Relaxed crystal structures

YB3O6 (C2/c), relaxed in r2SCAN+rVV10:
{"group": "C2/c", "cell": {"a": 9.565, "b": 7.971, "c": 6.132, "beta": 125.84}, "sites": [["Y", "4e", 0, 0.2026, 0.25], ["B", "4e", 0, 0.7802, 0.25], ["B", "8f", 0.2248, 0.4372, 0.0909], ["O", "8f", 0.1011, 0.3135, 0.9978], ["O", "8f", 0.1043, 0.1088, 0.704], ["O", "8f", 0.2003, 0.4051, 0.5069]]}

ZnHf(BO3)2 (R-3), relaxed in r2SCAN+rVV10:
{"group": "R-3", "cell": {"a": 4.745, "c": 14.984}, "sites": [["Zn", "3a", 0, 0, 0], ["Hf", "3b", 0, 0, 0.5], ["B", "6c", 0, 0, 0.2515], ["O", "18f", 0.0056, 0.2929, 0.2498]]}
